Relaxed surfaces of K2N2O5 (P-1)

Miller indices refer to the conventional cell with roughly a = 9.0 Å, b = 5.2 Å, c = 6.3 Å, alpha = 90.5°, beta = 90.5°, gamma = 87.0°. A slab's termination, or an adsorbate's site, needn't be the most stable one. Unless it was free, the lattice is the bulk crystal's, which may come from another functional.

A (101) slab (12 K, 12 N and 30 O atoms), relaxed in r2SCAN:
54
Lattice="5.2259 0 0 -0.3159 11.1391 0 0 0 30.07" pbc="T T F"
O 2.895 9.219 7.887
O 0.723 9.225 7.983
N 1.821 8.685 8.222
K 4.456 6.851 8.304
O 3.588 4.319 8.662
O 1.843 7.557 8.803
N 4.717 3.882 8.982
K 4.666 0.064 9.057
O 4.729 2.707 9.445
O 1.959 0.275 10.207
K 2.03 3.048 10.606
N 1.725 10.377 10.906
O 4.581 6.682 10.984
O 2.895 9.958 11.114
N 4.605 5.578 11.588
K 1.972 7.422 11.704
O 0.477 5.034 11.837
O 3.535 5.05 11.958
O 3.295 1.682 12.895
O 1.128 1.699 13.019
N 2.229 1.18 13.312
K 4.549 10.458 13.285
O 3.656 7.892 13.852
O 2.259 0.132 14.006
N 4.843 7.502 14.002
K 4.773 3.691 14.143
O 4.982 6.438 14.653
O 2.053 3.837 15.417
K 2.262 6.585 15.927
N 2.192 2.773 16.068
O 4.776 10.144 16.064
O 3.379 2.383 16.218
N 4.805 9.095 16.758
K 2.169 10.956 16.785
O 0.681 8.577 17.051
O 3.74 8.593 17.175
O 3.499 5.225 18.112
O 1.332 5.241 18.233
K 5.063 2.853 18.366
N 2.429 4.697 18.482
O 4.14 0.317 18.956
O 2.453 3.593 19.086
N -0.233 11.037 19.164
K 5.005 7.227 19.464
O -0.151 10 19.863
O 2.306 7.568 20.625
K 2.368 10.211 21.013
N 2.318 6.393 21.088
O -0.035 2.718 21.267
O 3.446 5.956 21.408
N -0.012 1.591 21.848
K 2.578 3.424 21.766
O 1.085 1.05 22.087
O 4.139 1.056 22.183

A (001) slab (8 K, 8 N and 20 O atoms), relaxed in r2SCAN:
36
Lattice="5.2259 0 0 -0.5646 9.1636 0 0 0 27.328" pbc="T T F"
O 4.714 6.305 7.946
N 3.625 6.921 8.001
O 3.616 8.179 8.034
O 2.545 6.287 8.05
K 1.003 8.324 8.985
K 3.684 4.02 9.089
O 2.322 1.683 9.937
O 0.987 3.334 10.028
N 1.136 2.086 10.052
O 3.879 5.85 11.076
N 3.77 7.102 11.072
O 2.591 7.537 11.104
K 4.065 0.803 11.998
K 1.186 5.313 12.099
O 1.471 1.022 13.102
N 1.426 2.275 13.128
O 2.482 2.943 13.058
O 0.317 2.857 13.194
O -0.384 6.383 14.134
N 3.733 6.965 14.201
O 3.688 8.218 14.226
O 2.677 6.297 14.27
K 3.973 3.927 15.23
K 1.094 8.437 15.33
O 2.568 1.703 16.224
N 1.389 2.139 16.256
O 1.28 3.39 16.252
O 4.172 5.907 17.3
N 4.023 7.154 17.276
O 2.837 7.557 17.391
K 1.474 5.22 18.239
K 4.156 0.916 18.343
O 1.543 1.062 19.294
N 1.534 2.319 19.327
O 2.614 2.954 19.278
O 0.445 2.936 19.382
